Relaxed structures: Fm-3m CaS(100) on Pnnm RuAs2(101)

5 cells of CaS(100) on 2 of RuAs2(101), with [031] along [1-1-1]; the film is strained by −2.5% and −2.5% in the plane and +1.0% along its normal. The learned potential PET-MAD placed the film on the substrate, for up to three pairs of terminations. DFT then relaxed up to 6 Å on each side of the interface, with the rest of the substrate held and the rest of the film rigid, and the same atoms of each slab alone.

The interface (72 As, 35 Ca, 36 Ru and 35 S atoms), relaxed in r2SCAN+rVV10:
178
Lattice="6.1928 6.1973 0 -6.1928 6.1973 0 0 0 56" pbc="T T F"
As 0.852 1.484 7.296
As -3.947 4.581 7.287
As 2.245 4.581 7.287
As 0.852 7.682 7.296
Ru 0.07 5.446 7.763
Ru -3.165 8.543 7.766
Ru 3.028 8.543 7.766
Ru 0.07 11.643 7.763
As -0.841 3.191 7.876
As -2.25 6.291 7.875
As 3.943 6.291 7.875
As -0.841 9.389 7.876
As 2.267 3.123 9.858
As -5.362 6.218 9.856
As 0.831 6.218 9.856
As 2.267 9.321 9.858
Ru -0.011 3.924 10.284
Ru -3.084 7.022 10.282
Ru 3.109 7.022 10.282
Ru -0.011 10.121 10.284
As -0.84 1.666 10.687
As -2.253 4.767 10.687
As 3.94 4.767 10.687
As -0.84 7.863 10.687
As 0.827 4.756 12.434
As -3.923 7.855 12.434
As 2.269 7.855 12.434
As 0.827 10.954 12.434
Ru 0 2.468 12.88
Ru -3.096 5.566 12.88
Ru 3.096 5.566 12.88
Ru 0 8.665 12.88
As -2.269 3.278 13.327
As -0.827 6.377 13.327
As 5.366 6.377 13.327
As -2.269 9.475 13.327
As 0.827 3.312 15.053
As -3.923 6.411 15.053
As 2.269 6.411 15.053
As 0.827 9.509 15.053
Ru 0 1.024 15.5
Ru -3.096 4.122 15.5
Ru 3.096 4.122 15.5
Ru 0 7.221 15.5
As -0.827 4.932 15.947
As -2.269 8.031 15.947
As 3.923 8.031 15.947
As -0.827 11.13 15.947
As 0.827 1.868 17.674
As -3.923 4.966 17.674
As 2.269 4.967 17.674
As 0.827 8.065 17.674
Ru 0 5.777 18.12
Ru -3.096 8.875 18.12
Ru 3.096 8.875 18.12
Ru 0 11.974 18.12
As -0.827 3.488 18.567
As -2.269 6.587 18.567
As 3.923 6.587 18.567
As -0.827 9.685 18.567
As 2.269 3.522 20.294
As -5.366 6.621 20.294
As 0.827 6.621 20.294
As 2.269 9.72 20.294
Ru 0 4.333 20.74
Ru -3.096 7.431 20.74
Ru 3.096 7.431 20.74
Ru 0 10.53 20.74
As -0.827 2.044 21.187
As -2.269 5.143 21.187
As 3.923 5.143 21.187
As -0.827 8.241 21.187
As 0.827 5.177 22.913
As -3.923 8.275 22.913
As 2.269 8.275 22.913
As 0.827 11.374 22.913
Ru 0 2.888 23.36
Ru -3.096 5.987 23.36
Ru 3.096 5.987 23.36
Ru 0 9.086 23.36
As -2.269 3.699 23.807
As -0.827 6.797 23.807
As 5.366 6.797 23.807
As -2.269 9.896 23.807
As 0.852 3.706 25.518
As -3.923 6.798 25.54
As 2.262 6.797 25.526
As 0.831 9.9 25.558
Ru 0.027 7.636 25.93
Ru 0.015 1.422 26.03
Ru -3.116 4.53 25.983
Ru 3.11 4.548 25.989
As -0.827 5.332 26.314
As -2.243 8.421 26.383
As 3.922 8.431 26.371
As -0.808 11.529 26.484
As 0.903 8.291 28.234
As 0.89 2.167 28.258
As 2.242 5.211 28.261
As -3.878 5.268 28.269
Ru -0.016 6.071 28.385
Ru -3 9.177 28.488
Ru 3.185 9.179 28.5
Ru 0.015 12.298 28.748
As -0.773 3.886 28.908
As -2.198 6.921 28.939
As -0.795 9.966 28.898
As 3.946 6.927 28.955
S 3.115 7.582 31.235
S -5.588 6.35 31.307
Ca 0.537 6.236 31.397
Ca 4.346 5.041 31.528
Ca 1.869 10.123 31.466
Ca -0.57 2.644 31.578
S 1.925 3.812 31.621
S -0.533 8.836 31.615
Ca -3.055 7.561 31.679
S -1.904 5.056 31.838
S -0.577 2.54 34.426
Ca 1.899 3.829 34.423
S 4.383 5.084 34.396
Ca -5.528 6.281 34.418
S 0.683 6.311 34.395
Ca 3.131 7.539 34.444
Ca -0.568 8.777 34.43
S 1.894 10.004 34.404
Ca -1.806 5.052 34.495
S -3.067 7.541 34.483
Ca -0.575 2.576 37.291
S 1.902 3.815 37.291
S -1.813 5.055 37.291
Ca 4.379 5.055 37.291
S -5.529 6.294 37.291
Ca 0.664 6.294 37.291
Ca -3.052 7.534 37.291
S 3.141 7.534 37.291
S -0.575 8.773 37.291
Ca 1.902 10.013 37.291
S -0.575 2.576 40.163
Ca 1.902 3.815 40.163
Ca -1.813 5.055 40.163
S 4.379 5.055 40.163
Ca -5.529 6.294 40.163
S 0.664 6.294 40.163
S -3.052 7.534 40.163
Ca 3.141 7.534 40.163
Ca -0.575 8.773 40.163
S 1.902 10.013 40.163
Ca -0.575 2.576 43.034
S 1.902 3.815 43.034
S -1.813 5.055 43.034
Ca 4.379 5.055 43.034
S -5.529 6.294 43.034
Ca 0.664 6.294 43.034
Ca -3.052 7.534 43.034
S 3.141 7.534 43.034
S -0.575 8.773 43.034
Ca 1.902 10.013 43.034
S -0.572 2.578 45.879
Ca 1.907 3.817 45.912
Ca -1.809 5.057 45.912
S 4.382 5.057 45.879
Ca -5.525 6.296 45.912
S 0.667 6.296 45.879
S -3.049 7.535 45.879
Ca 3.145 7.536 45.912
Ca -0.571 8.775 45.912
S 1.905 10.014 45.879
Ca -0.572 2.575 48.7
Ca 4.382 5.054 48.7
Ca 0.667 6.294 48.7
Ca -3.049 7.533 48.7
Ca 1.905 10.012 48.7
S 1.905 3.816 48.785
S -1.81 5.055 48.785
S -5.526 6.295 48.785
S 3.144 7.534 48.785
S -0.572 8.774 48.785

The strained slab of Fm-3m CaS(100) alone (35 Ca and 35 S atoms), relaxed in r2SCAN+rVV10:
70
Lattice="6.1928 6.1973 0 -6.1928 6.1973 0 0 0 30.72" pbc="T T F"
S 2.135 3.472 6.736
S -1.581 4.712 6.737
S -5.297 5.952 6.736
S 3.373 7.191 6.736
S -0.343 8.43 6.737
Ca -0.343 2.233 6.832
Ca 4.612 4.712 6.832
Ca 0.896 5.951 6.832
Ca -2.82 7.191 6.832
Ca 2.134 9.67 6.832
S -0.343 2.234 9.636
Ca 2.134 3.473 9.614
Ca -1.582 4.713 9.614
S 4.611 4.713 9.636
Ca -5.298 5.952 9.614
S 0.895 5.952 9.636
S -2.821 7.192 9.636
Ca 3.372 7.192 9.613
Ca -0.344 8.431 9.614
S 2.134 9.671 9.636
Ca -0.344 2.235 12.487
S 2.133 3.474 12.487
S -1.583 4.713 12.487
Ca 4.61 4.713 12.487
S -5.298 5.953 12.487
Ca 0.894 5.953 12.487
Ca -2.821 7.192 12.487
S 3.372 7.192 12.487
S -0.344 8.432 12.487
Ca 2.133 9.671 12.487
S -0.344 2.235 15.358
Ca 2.133 3.474 15.358
Ca -1.583 4.713 15.358
S 4.61 4.713 15.358
Ca -5.298 5.953 15.358
S 0.894 5.953 15.358
S -2.821 7.192 15.358
Ca 3.372 7.192 15.358
Ca -0.344 8.432 15.358
S 2.133 9.671 15.358
Ca -0.344 2.235 18.23
S 2.133 3.474 18.23
S -1.583 4.713 18.23
Ca 4.61 4.713 18.23
S -5.298 5.953 18.23
Ca 0.894 5.953 18.23
Ca -2.821 7.192 18.23
S 3.372 7.192 18.23
S -0.344 8.432 18.23
Ca 2.133 9.671 18.23
S -0.341 2.236 21.075
Ca 2.137 3.476 21.107
Ca -1.578 4.715 21.107
S 4.613 4.715 21.075
Ca -5.294 5.955 21.107
S 0.897 5.955 21.075
S -2.818 7.194 21.075
Ca 3.376 7.194 21.107
Ca -0.34 8.434 21.107
S 2.136 9.673 21.075
Ca -0.341 2.234 23.896
Ca 4.613 4.713 23.896
Ca 0.898 5.953 23.896
Ca -2.818 7.192 23.896
Ca 2.136 9.671 23.896
S 2.136 3.474 23.98
S -1.579 4.714 23.98
S -5.295 5.953 23.98
S 3.375 7.193 23.98
S -0.341 8.432 23.98
